Relaxed structures from a DFT study of interstitial Mo in GaN (P63mc)

They can include metastable forms and reference structures, such as a clean host or a free molecule. Learned potentials proposed many of the starting structures, and made any amorphous part.

A periodic cell (Ga150MoN150, charge +3, net moment 3 μB), relaxed in r2SCAN:
301
Lattice="15.919 0 0 -7.9595 13.7863 0 0 0 15.5531" pbc="T T T"
Ga 0.002 1.836 0.004
Ga 3.179 1.84 0.005
Ga 6.364 1.843 0.007
Ga 9.557 1.843 0.01
Ga 12.745 1.843 0.008
Ga -1.592 4.584 0.008
Ga 1.594 4.585 0.006
Ga 7.96 4.598 -0.001
Ga 11.145 4.594 0.002
Ga -3.186 7.345 0.01
Ga 3.187 7.351 0.014
Ga 9.549 7.351 -0.001
Ga -4.782 10.11 0.007
Ga 1.605 10.102 0.05
Ga 4.779 10.107 0.014
Ga -6.371 12.87 0.005
Ga -3.202 12.877 0.025
Ga 6.378 12.87 0.006
Ga -0.003 7.314 0.059
Ga -1.608 10.106 0.057
Ga -0.005 12.883 0.057
Ga 3.216 12.889 0.059
N 4.774 4.592 1.947
N 7.96 4.596 1.947
N 6.37 7.351 1.944
N 9.551 7.352 1.947
N 7.961 10.112 1.947
N 0.001 1.837 1.954
N 3.184 1.837 1.954
N 6.368 1.836 1.955
N 9.551 1.837 1.958
N 12.738 1.839 1.957
N -1.591 4.592 1.957
N 1.592 4.59 1.955
N 11.145 4.594 1.95
N -0.001 7.348 1.996
N -3.184 7.353 1.958
N 3.183 7.355 1.968
N -4.774 10.11 1.955
N -1.594 10.111 1.996
N 1.593 10.109 1.998
N 4.773 10.109 1.968
N -6.367 12.868 1.954
N -3.185 12.867 1.965
N -0.002 12.868 1.996
N 3.187 12.87 1.996
N 6.372 12.869 1.955
Ga 1.591 0.919 2.593
Ga 4.771 0.924 2.595
Ga 7.959 0.933 2.604
Ga 11.149 0.933 2.602
Ga 14.331 0.921 2.595
Ga 0 3.672 2.595
Ga 3.185 3.674 2.591
Ga 6.368 3.681 2.584
Ga 9.551 3.683 2.587
Ga 12.735 3.676 2.593
Ga -1.601 6.422 2.602
Ga 1.597 6.419 2.598
Ga 4.785 6.428 2.58
Ga 7.96 6.433 2.586
Ga 11.137 6.43 2.587
Ga -3.196 9.184 2.604
Ga 0.001 9.186 2.622
Ga 3.191 9.186 2.612
Ga 6.377 9.185 2.58
Ga 9.547 9.187 2.584
Ga -4.782 11.949 2.595
Ga 1.596 11.949 2.622
Ga 7.962 11.948 2.591
Ga -1.602 11.954 2.615
Ga 4.791 11.951 2.598
N 1.591 0.919 4.546
N 4.772 0.919 4.547
N 14.328 0.921 4.548
N -0.001 3.674 4.548
N 3.184 3.675 4.544
N 6.369 3.681 4.535
N 9.551 3.682 4.538
N 12.735 3.676 4.546
N 1.588 6.422 4.547
N 4.787 6.426 4.53
N 7.96 6.433 4.539
N 11.138 6.431 4.538
N 6.379 9.184 4.53
N 9.548 9.187 4.535
N 7.961 11.949 4.544
N -4.778 11.951 4.547
N 4.783 11.957 4.547
N 7.96 0.929 4.557
N 11.147 0.925 4.551
N -1.596 6.427 4.551
N -3.193 9.185 4.557
N 0.004 9.194 4.601
N 3.187 9.188 4.587
N 1.591 11.943 4.601
N -1.599 11.952 4.568
Ga 3.192 7.316 5.15
Ga 4.812 10.121 5.15
Ga 0.001 1.837 5.183
Ga 3.178 1.84 5.182
Ga 12.743 1.843 5.185
Ga 6.354 1.852 5.167
Ga 9.561 1.853 5.171
Ga -1.593 4.586 5.185
Ga 1.591 4.582 5.184
Ga 4.777 4.591 5.173
Ga 7.959 4.598 5.174
Ga 11.144 4.595 5.176
Ga -3.192 7.336 5.171
Ga -0.003 7.327 5.174
Ga 6.372 7.35 5.174
Ga 9.549 7.351 5.174
Ga -4.795 10.114 5.167
Ga -1.615 10.114 5.171
Ga 1.602 10.104 5.194
Ga 7.964 10.111 5.173
Ga -6.372 12.871 5.182
Ga -3.199 12.875 5.186
Ga -0.015 12.885 5.171
Ga 3.205 12.882 5.174
Ga 6.379 12.874 5.184
N 0 1.838 7.138
N 3.18 1.838 7.138
N 12.741 1.841 7.14
N 6.346 1.856 7.12
N 9.567 1.853 7.126
N -1.592 4.589 7.14
N 1.589 4.59 7.14
N 4.773 4.586 7.126
N 7.959 4.596 7.131
N 11.146 4.593 7.13
N -3.189 7.332 7.126
N -0.007 7.331 7.14
N 3.193 7.293 7.098
N 6.366 7.353 7.131
N 9.55 7.353 7.131
N -4.803 10.12 7.12
N -1.634 10.115 7.149
N 4.832 10.131 7.098
N 7.966 10.117 7.126
N -6.369 12.871 7.138
N -0.026 12.901 7.149
N 3.199 12.884 7.14
N 6.37 12.872 7.14
N -3.189 12.87 7.153
N 1.611 10.099 7.31
Ga 3.35 9.095 7.635
Ga 7.951 0.995 7.705
Ga -0.09 9.143 7.693
Ga -3.254 9.16 7.705
Ga 1.588 12.049 7.693
Ga 1.588 0.921 7.774
Ga 4.766 0.93 7.771
Ga 11.155 0.943 7.777
Ga 14.332 0.923 7.777
Ga -0.001 3.669 7.777
Ga 3.183 3.673 7.772
Ga 6.364 3.691 7.766
Ga 9.554 3.694 7.767
Ga 12.734 3.677 7.775
Ga -1.607 6.411 7.777
Ga 1.594 6.415 7.774
Ga 4.797 6.404 7.771
Ga 7.96 6.433 7.768
Ga 11.13 6.422 7.767
Ga 6.403 9.187 7.771
Ga 9.537 9.187 7.766
Ga -4.79 11.95 7.771
Ga -1.61 11.958 7.755
Ga 4.793 11.955 7.774
Ga 7.961 11.95 7.772
Ga 1.762 10.011 9.511
N 3.337 9.102 9.623
N 1.592 0.919 9.728
N 4.782 0.917 9.732
N 11.136 0.914 9.736
N 14.326 0.918 9.731
N 7.953 1.085 9.668
N 0 3.677 9.731
N 3.183 3.678 9.728
N 6.358 3.707 9.721
N 9.555 3.7 9.722
N 12.734 3.677 9.73
N -1.591 6.442 9.736
N 1.588 6.445 9.73
N 4.782 6.424 9.723
N 7.955 6.436 9.722
N 11.124 6.418 9.722
N -3.331 9.113 9.668
N -0.04 9.206 9.74
N 6.379 9.19 9.723
N 9.52 9.183 9.721
N -4.771 11.943 9.732
N 4.764 11.945 9.73
N 7.958 11.948 9.728
N 1.559 11.975 9.74
N -1.56 11.93 9.765
Ga -1.86 10.017 10.236
Ga -0.054 13.146 10.236
Ga 0 1.838 10.371
Ga 3.172 1.843 10.368
Ga 12.745 1.842 10.372
Ga 6.323 1.908 10.373
Ga 9.59 1.897 10.374
Ga -1.59 4.584 10.372
Ga 1.59 4.587 10.37
Ga 4.768 4.601 10.373
Ga 7.958 4.608 10.366
Ga 11.144 4.595 10.371
Ga -3.215 7.29 10.374
Ga 0.002 7.324 10.401
Ga 3.2 7.31 10.376
Ga 9.539 7.347 10.366
Ga 6.37 7.351 10.366
Ga -4.859 10.113 10.373
Ga 4.82 10.117 10.376
Ga 7.95 10.113 10.373
Ga -6.377 12.874 10.368
Ga -3.214 12.884 10.387
Ga 3.209 12.879 10.401
Ga 6.374 12.873 10.37
Mo 0.192 10.918 11.195
N 0.003 1.836 12.321
N 3.185 1.837 12.319
N 6.374 1.827 12.319
N 9.556 1.832 12.321
N 12.742 1.84 12.322
N -1.591 4.589 12.322
N 1.594 4.59 12.321
N 4.776 4.594 12.323
N 7.96 4.593 12.317
N 11.146 4.594 12.322
N 0.001 7.326 12.344
N -3.176 7.351 12.321
N 3.177 7.358 12.319
N 6.365 7.354 12.318
N 9.553 7.353 12.317
N -4.763 10.11 12.319
N -1.539 10.114 12.288
N 4.768 10.113 12.319
N 7.96 10.11 12.323
N 0.023 12.819 12.288
N -6.366 12.866 12.319
N -3.194 12.873 12.331
N 3.208 12.879 12.344
N 6.373 12.867 12.321
N 1.544 10.137 12.507
Ga 1.591 0.919 12.965
Ga 4.765 0.937 12.975
Ga 7.969 0.949 12.977
Ga 11.164 0.942 12.981
Ga 14.334 0.92 12.967
Ga 0.002 3.669 12.967
Ga 3.185 3.673 12.965
Ga 6.37 3.685 12.967
Ga 9.551 3.687 12.968
Ga 12.737 3.675 12.967
Ga -1.602 6.404 12.981
Ga 1.608 6.408 12.982
Ga 4.781 6.433 12.967
Ga 7.958 6.434 12.959
Ga 11.134 6.428 12.968
Ga -3.205 9.167 12.977
Ga 3.192 9.186 12.965
Ga 6.37 9.186 12.967
Ga 9.545 9.184 12.967
Ga -4.796 11.948 12.975
Ga 4.806 11.947 12.982
Ga 7.963 11.948 12.965
Ga -1.662 11.988 13.043
Ga 0.006 9.059 13.133
Ga 1.709 12.008 13.133
N 1.594 0.917 14.914
N 4.778 0.917 14.918
N 7.96 0.908 14.912
N 11.147 0.92 14.927
N 14.329 0.918 14.915
N 0.001 3.675 14.915
N 3.185 3.674 14.912
N 6.369 3.674 14.912
N 9.551 3.674 14.913
N 12.736 3.676 14.914
N -1.592 6.43 14.927
N 1.591 6.433 14.93
N 4.773 6.435 14.914
N 7.96 6.433 14.907
N 11.145 6.435 14.913
N -3.175 9.195 14.912
N 3.18 9.193 14.922
N 6.365 9.193 14.914
N 9.554 9.19 14.912
N -4.773 11.947 14.918
N 4.775 11.948 14.93
N 7.962 11.948 14.912
N -0.013 9.173 15.019
N -1.588 11.946 14.95
N 1.6 11.968 15.019
Ga 6.37 7.351 15.549
Ga 4.774 4.594 15.551
Ga 7.96 10.112 15.551

A periodic cell (Ga150MoN150, charge +2, net moment 2 μB), relaxed in r2SCAN:
301
Lattice="15.919 0 0 -7.9595 13.7863 0 0 0 15.5531" pbc="T T T"
Ga -0.006 1.841 0.015
Ga 9.557 1.845 0.001
Ga 12.733 1.843 0
Ga 6.388 1.874 0.025
Ga -1.598 4.594 0
Ga 7.972 4.605 0.003
Ga 11.146 4.593 0.002
Ga 1.549 4.663 0.004
Ga 4.81 4.656 0.001
Ga -3.187 7.343 0.001
Ga 9.549 7.336 0.003
Ga -0.008 7.356 0.004
Ga 6.366 7.353 0.002
Ga 7.923 10.049 0.001
Ga -4.797 10.073 0.025
Ga -1.576 10.058 0.006
Ga 0.052 12.878 0.006
Ga 3.176 12.872 0.004
Ga 6.287 12.87 0.004
Mo -4.541 13.65 0.781
N 3.214 1.817 1.928
N 3.182 7.354 1.949
N -1.602 10.118 1.95
N 1.585 10.113 1.949
N 4.773 10.11 1.949
N -6.335 12.851 1.928
N -0.013 12.871 1.95
N -0.001 1.838 1.96
N 9.557 1.838 1.953
N 12.74 1.836 1.951
N 6.392 1.855 1.974
N -1.588 4.592 1.951
N 1.598 4.59 1.952
N 4.783 4.598 1.951
N 7.969 4.599 1.954
N 11.149 4.592 1.953
N -3.182 7.346 1.953
N 9.552 7.342 1.954
N -0.002 7.354 1.955
N 6.368 7.352 1.954
N -4.779 10.079 1.974
N 7.96 10.101 1.951
N 3.181 12.868 1.955
N 6.375 12.864 1.952
N -3.242 12.9 2.209
Ga 1.553 0.941 2.642
Ga 7.982 0.921 2.61
Ga 11.147 0.92 2.595
Ga 14.317 0.917 2.602
Ga -0.004 3.685 2.602
Ga 3.196 3.701 2.603
Ga 6.386 3.701 2.609
Ga 9.559 3.677 2.597
Ga 12.737 3.675 2.596
Ga -1.591 6.429 2.595
Ga 1.592 6.442 2.598
Ga 4.774 6.445 2.598
Ga 7.96 6.433 2.598
Ga 11.145 6.426 2.597
Ga -3.175 9.17 2.61
Ga -0.001 9.193 2.598
Ga 3.179 9.193 2.59
Ga 6.356 9.186 2.598
Ga 9.539 9.162 2.609
Ga 1.589 11.947 2.598
Ga 4.768 11.943 2.598
Ga 7.943 11.924 2.603
Ga -1.597 11.951 2.605
Ga 4.873 0.989 2.753
Ga -4.788 11.828 2.753
N 11.146 0.92 4.544
N 14.33 0.917 4.548
N 0.002 3.674 4.548
N 3.184 3.672 4.544
N 9.553 3.676 4.547
N 12.738 3.674 4.545
N -1.592 6.43 4.544
N 1.591 6.433 4.544
N 4.773 6.434 4.545
N 7.958 6.434 4.547
N 11.144 6.431 4.547
N -0.005 9.192 4.546
N 3.181 9.192 4.539
N 6.366 9.192 4.545
N 4.775 11.948 4.544
N 7.962 11.95 4.544
N 1.587 11.951 4.546
N 1.599 0.915 4.569
N 7.959 0.921 4.56
N 6.371 3.682 4.557
N -3.186 9.19 4.56
N 9.548 9.184 4.557
N -1.592 11.948 4.563
N 4.785 0.949 4.651
N -4.798 11.925 4.651
Ga -0.009 1.843 5.199
Ga 9.56 1.84 5.189
Ga 12.734 1.839 5.188
Ga 3.176 1.854 5.234
Ga 6.396 1.861 5.24
Ga -1.594 4.595 5.188
Ga 1.589 4.6 5.189
Ga 4.778 4.601 5.193
Ga 7.967 4.601 5.192
Ga 11.146 4.593 5.187
Ga -3.182 7.343 5.189
Ga 9.55 7.342 5.192
Ga -0.003 7.352 5.183
Ga 3.182 7.356 5.184
Ga 6.367 7.352 5.186
Ga -4.782 10.073 5.24
Ga -1.592 10.109 5.199
Ga 1.591 10.11 5.181
Ga 4.771 10.109 5.184
Ga 7.956 10.104 5.193
Ga -6.386 12.865 5.234
Ga -3.178 12.863 5.217
Ga 0 12.866 5.199
Ga 3.182 12.869 5.183
Ga 6.361 12.867 5.189
N -0.001 1.838 7.144
N 9.556 1.84 7.138
N 12.736 1.838 7.138
N -1.592 4.593 7.138
N 1.591 4.595 7.138
N 4.774 4.596 7.141
N 7.962 4.596 7.141
N 11.145 4.594 7.138
N -3.184 7.347 7.138
N 9.551 7.349 7.141
N -0.003 7.351 7.132
N 3.182 7.354 7.133
N 6.368 7.352 7.135
N 1.592 10.109 7.13
N 4.773 10.109 7.133
N 7.958 10.11 7.141
N 3.184 12.87 7.132
N 6.367 12.867 7.138
N 3.179 1.841 7.175
N 6.372 1.844 7.177
N -4.779 10.102 7.177
N -1.595 10.111 7.152
N -6.373 12.869 7.175
N -3.185 12.867 7.171
N -0.003 12.868 7.152
Ga 1.582 0.924 7.797
Ga 4.778 0.919 7.8
Ga 7.972 0.923 7.783
Ga 11.146 0.92 7.775
Ga 14.323 0.92 7.778
Ga -0.003 3.678 7.778
Ga 3.182 3.688 7.787
Ga 6.372 3.689 7.786
Ga 9.554 3.678 7.779
Ga 12.735 3.676 7.778
Ga -1.592 6.43 7.775
Ga 1.591 6.438 7.769
Ga 4.774 6.44 7.772
Ga 7.959 6.434 7.778
Ga 11.143 6.429 7.779
Ga -3.182 9.177 7.783
Ga 0.006 9.187 7.767
Ga 3.182 9.191 7.772
Ga 6.361 9.189 7.772
Ga 9.542 9.18 7.786
Ga -4.776 11.945 7.8
Ga -1.591 11.947 7.794
Ga 1.598 11.944 7.767
Ga 4.771 11.946 7.769
Ga 7.948 11.942 7.787
N 1.586 0.922 9.748
N 7.966 0.928 9.73
N 11.144 0.92 9.728
N 14.327 0.922 9.731
N -0.004 3.674 9.731
N 3.183 3.686 9.739
N 6.37 3.684 9.734
N 9.552 3.678 9.731
N 12.735 3.676 9.73
N -1.593 6.431 9.728
N 1.591 6.438 9.72
N 4.774 6.44 9.723
N 7.958 6.434 9.729
N 11.142 6.431 9.731
N -3.189 9.179 9.73
N 0.008 9.185 9.717
N 3.182 9.191 9.724
N 6.361 9.189 9.723
N 9.545 9.184 9.734
N 1.6 11.944 9.717
N 4.771 11.946 9.72
N 7.95 11.943 9.739
N 4.775 0.916 9.771
N -4.774 11.95 9.771
N -1.593 11.948 9.763
Ga -1.589 10.08 10.336
Ga 0.027 12.878 10.336
Ga -0.009 1.843 10.374
Ga 9.56 1.844 10.37
Ga 12.733 1.841 10.367
Ga 3.172 1.852 10.36
Ga 6.382 1.851 10.359
Ga -1.596 4.595 10.367
Ga 1.58 4.607 10.353
Ga 4.783 4.609 10.357
Ga 7.965 4.6 10.369
Ga 11.144 4.594 10.368
Ga -3.186 7.342 10.37
Ga -0.001 7.349 10.359
Ga 9.55 7.345 10.369
Ga 3.182 7.356 10.36
Ga 6.366 7.353 10.361
Ga -4.78 10.09 10.359
Ga 1.593 10.109 10.36
Ga 4.771 10.109 10.36
Ga 7.951 10.096 10.357
Ga -6.386 12.869 10.36
Ga -3.181 12.865 10.391
Ga 3.185 12.869 10.359
Ga 6.351 12.871 10.353
N 0.001 1.837 12.338
N 9.555 1.843 12.324
N 12.736 1.84 12.323
N 3.165 1.867 12.327
N 6.382 1.857 12.317
N -1.594 4.593 12.323
N 1.572 4.613 12.305
N 4.788 4.611 12.31
N 7.965 4.599 12.322
N 11.145 4.594 12.322
N -3.187 7.346 12.324
N -0.005 7.346 12.312
N 9.551 7.345 12.322
N 3.18 7.355 12.315
N 6.368 7.352 12.314
N -4.785 10.087 12.317
N -1.588 10.06 12.284
N 1.587 10.112 12.316
N 4.771 10.111 12.315
N 7.952 10.09 12.31
N -6.403 12.868 12.327
N 0.044 12.888 12.284
N 3.186 12.873 12.312
N 6.342 12.875 12.305
N -3.171 12.859 12.451
Ga -1.472 11.879 12.822
Ga 4.777 0.999 12.906
Ga 3.176 3.74 12.897
Ga -4.844 11.906 12.906
Ga 7.9 11.922 12.897
Ga 1.588 0.921 12.951
Ga 7.969 0.928 12.956
Ga 11.145 0.921 12.958
Ga 14.319 0.92 12.957
Ga -0.005 3.682 12.957
Ga 6.377 3.697 12.96
Ga 9.556 3.68 12.961
Ga 12.733 3.677 12.958
Ga -1.593 6.43 12.958
Ga 1.586 6.447 12.951
Ga 4.776 6.45 12.952
Ga 7.957 6.434 12.959
Ga 11.142 6.427 12.961
Ga -3.187 9.177 12.956
Ga 0.011 9.17 12.954
Ga 3.18 9.192 12.954
Ga 6.353 9.182 12.952
Ga 9.538 9.171 12.96
Ga 1.615 11.948 12.954
Ga 4.761 11.946 12.951
N -1.41 11.843 14.791
N 7.949 0.922 14.915
N 11.144 0.921 14.913
N 14.336 0.914 14.916
N 4.758 1.051 14.888
N 0.008 3.67 14.916
N 6.371 3.697 14.918
N 9.553 3.678 14.915
N 12.737 3.675 14.913
N 3.169 3.853 14.855
N -1.593 6.431 14.913
N 7.956 6.435 14.913
N 11.142 6.431 14.915
N 1.579 6.466 14.906
N 4.776 6.463 14.906
N -3.192 9.198 14.915
N 0.007 9.177 14.907
N 3.175 9.195 14.907
N 6.342 9.175 14.906
N 9.535 9.176 14.918
N -4.899 11.897 14.888
N 1.607 11.948 14.907
N 4.741 11.942 14.906
N 7.799 11.872 14.855
Ga -2.979 12.748 14.903
N 1.641 0.89 14.951
Ga 3.167 2.118 15.439
Ga -6.619 12.74 15.439
Ga 3.179 7.366 15.55
Ga 1.59 10.11 15.549
Ga 4.761 10.107 15.55

A periodic cell (Ga150MoN150, charge +1, net moment 1 μB), relaxed in r2SCAN:
301
Lattice="15.919 0 0 -7.9595 13.7863 0 0 0 15.5531" pbc="T T T"
Ga 0.001 1.837 0.001
Ga 3.181 1.837 0.001
Ga 6.364 1.834 0.01
Ga 9.551 1.819 0.031
Ga 12.738 1.834 0.01
Ga -1.587 4.595 0.01
Ga 1.591 4.597 0.002
Ga 4.77 4.595 0.01
Ga 7.949 4.59 0.023
Ga 11.153 4.59 0.023
Ga -3.168 7.362 0.031
Ga 0.003 7.355 0.004
Ga 3.179 7.355 0.004
Ga 6.351 7.362 0.03
Ga 9.551 7.365 0.023
Ga -4.774 10.115 0.01
Ga -1.589 10.113 0.004
Ga 1.591 10.11 0.003
Ga 4.771 10.113 0.004
Ga 7.957 10.115 0.01
Ga -6.368 12.869 0.001
Ga -3.183 12.867 0.002
Ga -0.001 12.863 0.004
Ga 3.184 12.863 0.004
Ga 6.366 12.867 0.002
N 0 1.838 1.951
N 3.182 1.838 1.951
N 6.367 1.836 1.96
N 9.551 1.831 1.974
N 12.735 1.836 1.96
N -1.591 4.596 1.96
N 1.591 4.597 1.952
N 4.773 4.596 1.96
N 7.956 4.594 1.975
N 11.145 4.594 1.975
N -3.178 7.356 1.974
N 0.002 7.354 1.955
N 3.181 7.354 1.955
N 6.361 7.356 1.974
N 9.551 7.356 1.975
N -4.775 10.111 1.96
N -1.59 10.111 1.955
N 1.591 10.11 1.955
N 4.772 10.111 1.955
N 7.958 10.111 1.96
N -6.368 12.869 1.951
N -3.183 12.867 1.952
N 0 12.865 1.955
N 3.183 12.865 1.955
N 6.366 12.866 1.952
Ga 1.591 0.919 2.591
Ga 4.772 0.917 2.589
Ga 7.956 0.912 2.597
Ga 11.145 0.912 2.597
Ga 14.33 0.917 2.589
Ga 0.003 3.674 2.589
Ga 3.18 3.674 2.589
Ga 6.363 3.674 2.599
Ga 9.551 3.673 2.601
Ga 12.739 3.674 2.599
Ga -1.585 6.435 2.597
Ga 1.591 6.434 2.593
Ga 4.768 6.435 2.597
Ga 7.956 6.435 2.601
Ga 11.145 6.435 2.601
Ga -3.18 9.197 2.597
Ga 0.001 9.192 2.594
Ga 3.182 9.192 2.594
Ga 6.362 9.197 2.597
Ga 9.551 9.196 2.599
Ga -1.592 11.948 2.593
Ga 1.591 11.946 2.594
Ga 4.774 11.948 2.593
Ga -4.776 11.952 2.589
Ga 7.959 11.952 2.589
N 1.591 0.919 4.543
N 4.77 0.916 4.54
N 7.959 0.913 4.546
N 11.143 0.913 4.546
N 14.331 0.916 4.54
N 0.004 3.674 4.54
N 3.178 3.674 4.54
N -1.587 6.436 4.546
N 1.591 6.434 4.545
N 4.77 6.436 4.546
N -3.18 9.194 4.546
N 0.001 9.192 4.547
N 3.182 9.192 4.547
N 6.362 9.194 4.546
N -1.592 11.948 4.545
N 1.591 11.947 4.547
N 4.774 11.948 4.545
N -4.776 11.954 4.54
N 7.959 11.954 4.54
N 6.362 3.673 4.554
N 9.551 3.674 4.559
N 12.74 3.673 4.554
N 7.957 6.435 4.559
N 11.144 6.435 4.559
N 9.551 9.197 4.554
Ga 0.001 1.837 5.179
Ga 3.181 1.837 5.179
Ga 6.364 1.825 5.169
Ga 9.551 1.828 5.178
Ga 12.738 1.825 5.169
Ga -1.58 4.599 5.169
Ga 1.591 4.597 5.179
Ga 4.762 4.599 5.169
Ga 7.954 4.593 5.18
Ga 11.147 4.593 5.18
Ga -3.176 7.358 5.178
Ga 0.003 7.356 5.185
Ga 3.179 7.356 5.185
Ga 6.358 7.358 5.179
Ga 9.551 7.358 5.18
Ga -4.767 10.119 5.169
Ga -1.588 10.112 5.185
Ga 1.591 10.11 5.185
Ga 4.771 10.112 5.185
Ga 7.949 10.119 5.169
Ga -6.368 12.869 5.179
Ga -3.183 12.867 5.179
Ga 0 12.862 5.185
Ga 3.183 12.862 5.185
Ga 6.366 12.867 5.179
N 0 1.838 7.134
N 3.182 1.838 7.134
N 6.363 1.817 7.121
N 9.551 1.823 7.133
N 12.739 1.817 7.121
N -1.572 4.603 7.121
N 1.591 4.599 7.131
N 4.754 4.603 7.121
N -3.172 7.36 7.133
N 0.003 7.356 7.138
N 3.18 7.356 7.138
N 6.354 7.36 7.133
N -4.76 10.125 7.121
N -1.588 10.111 7.138
N 1.591 10.11 7.138
N 4.771 10.111 7.138
N 7.942 10.125 7.121
N -6.368 12.868 7.134
N -3.181 12.865 7.131
N 0 12.863 7.138
N 3.182 12.863 7.138
N 6.364 12.865 7.131
N 7.946 4.588 7.15
N 11.156 4.588 7.151
N 9.551 7.368 7.15
Ga 6.321 3.65 7.703
Ga 9.551 3.656 7.745
Ga 12.78 3.65 7.702
Ga 7.941 6.444 7.746
Ga 11.161 6.444 7.746
Ga 9.551 9.243 7.703
Ga 1.591 0.919 7.772
Ga 4.767 0.91 7.769
Ga 7.957 0.91 7.773
Ga 11.145 0.91 7.773
Ga 14.334 0.91 7.769
Ga 0.011 3.674 7.769
Ga 3.172 3.674 7.769
Ga -1.584 6.436 7.773
Ga 1.591 6.435 7.775
Ga 4.766 6.436 7.773
Ga -3.178 9.198 7.773
Ga 0.002 9.193 7.776
Ga 3.18 9.193 7.776
Ga 6.36 9.197 7.773
Ga -1.592 11.948 7.775
Ga 1.591 11.945 7.776
Ga 4.774 11.948 7.775
Ga -4.773 11.959 7.769
Ga 7.955 11.959 7.769
N 1.591 0.919 9.725
N 4.756 0.902 9.722
N 7.951 0.908 9.73
N 11.151 0.908 9.73
N 14.345 0.902 9.722
N 6.22 3.592 9.667
N 9.55 3.614 9.7
N 12.881 3.592 9.667
N 0.023 3.669 9.722
N 3.159 3.669 9.722
N -1.579 6.432 9.73
N 1.591 6.433 9.729
N 4.762 6.432 9.73
N 7.905 6.464 9.7
N 11.197 6.465 9.7
N -3.179 9.203 9.73
N 0.002 9.192 9.73
N 3.181 9.192 9.73
N 6.362 9.203 9.73
N 9.551 9.36 9.667
N -1.593 11.949 9.729
N 1.591 11.946 9.73
N 4.776 11.949 9.729
N -4.771 11.973 9.722
N 7.954 11.973 9.722
Ga 7.737 4.468 10.176
Ga 11.364 4.468 10.176
Ga 9.551 7.609 10.177
Ga 0.007 1.834 10.368
Ga 3.176 1.834 10.368
Ga 6.34 1.777 10.375
Ga 9.551 1.804 10.381
Ga 12.762 1.777 10.375
Ga -1.526 4.602 10.375
Ga 1.591 4.598 10.371
Ga 4.709 4.602 10.375
Ga -3.155 7.37 10.382
Ga 0.009 7.359 10.371
Ga 3.173 7.359 10.371
Ga 6.337 7.37 10.381
Ga -1.582 10.116 10.371
Ga 1.591 10.11 10.371
Ga 4.765 10.116 10.371
Ga -4.737 10.164 10.375
Ga 7.919 10.164 10.375
Ga -6.368 12.876 10.368
Ga -3.183 12.866 10.371
Ga -0.001 12.855 10.371
Ga 3.183 12.855 10.371
Ga 6.365 12.866 10.372
Mo 9.551 5.515 11.15
N 0 1.838 12.321
N 3.183 1.838 12.321
N 6.363 1.832 12.322
N 9.551 1.812 12.332
N 12.738 1.832 12.322
N -1.585 4.596 12.322
N 1.591 4.597 12.324
N 4.768 4.596 12.322
N -3.162 7.366 12.332
N 0.004 7.355 12.323
N 3.178 7.355 12.323
N 6.344 7.366 12.332
N -4.772 10.116 12.322
N -1.588 10.113 12.323
N 1.591 10.11 12.323
N 4.771 10.113 12.323
N 7.955 10.116 12.322
N -6.368 12.868 12.321
N -3.183 12.867 12.324
N -0.001 12.862 12.323
N 3.184 12.862 12.323
N 6.366 12.867 12.324
N 7.943 4.586 12.418
N 11.158 4.587 12.42
N 9.551 7.371 12.419
Ga 1.591 0.919 12.962
Ga 4.768 0.915 12.968
Ga 7.951 0.905 12.972
Ga 11.15 0.905 12.972
Ga 14.333 0.915 12.968
Ga 9.551 3.598 13.05
Ga 0.006 3.673 12.968
Ga 3.176 3.673 12.968
Ga 6.346 3.664 12.978
Ga 12.756 3.664 12.978
Ga -1.576 6.434 12.972
Ga 1.591 6.434 12.965
Ga 4.759 6.434 12.972
Ga 7.891 6.473 13.05
Ga -3.176 9.205 12.972
Ga 0.002 9.192 12.965
Ga 3.181 9.192 12.965
Ga 6.358 9.205 12.972
Ga 9.551 9.215 12.978
Ga -1.592 11.948 12.965
Ga 1.591 11.945 12.965
Ga 4.774 11.948 12.965
Ga -4.776 11.956 12.968
Ga 7.959 11.956 12.968
Ga 11.211 6.473 13.05
N 1.591 0.919 14.912
N 4.774 0.918 14.917
N 7.957 0.917 14.922
N 11.144 0.917 14.922
N 14.328 0.918 14.917
N 0.001 3.676 14.917
N 3.182 3.676 14.917
N 6.358 3.671 14.926
N 12.743 3.671 14.927
N -1.59 6.433 14.922
N 1.591 6.434 14.916
N 4.772 6.433 14.922
N -3.183 9.193 14.922
N 0 9.191 14.916
N 3.183 9.191 14.916
N 6.366 9.193 14.922
N 9.551 9.201 14.927
N -4.776 11.95 14.917
N -1.593 11.948 14.916
N 1.591 11.948 14.916
N 4.775 11.948 14.916
N 7.959 11.95 14.917
N 9.551 3.663 14.977
N 7.948 6.44 14.977
N 11.154 6.44 14.977
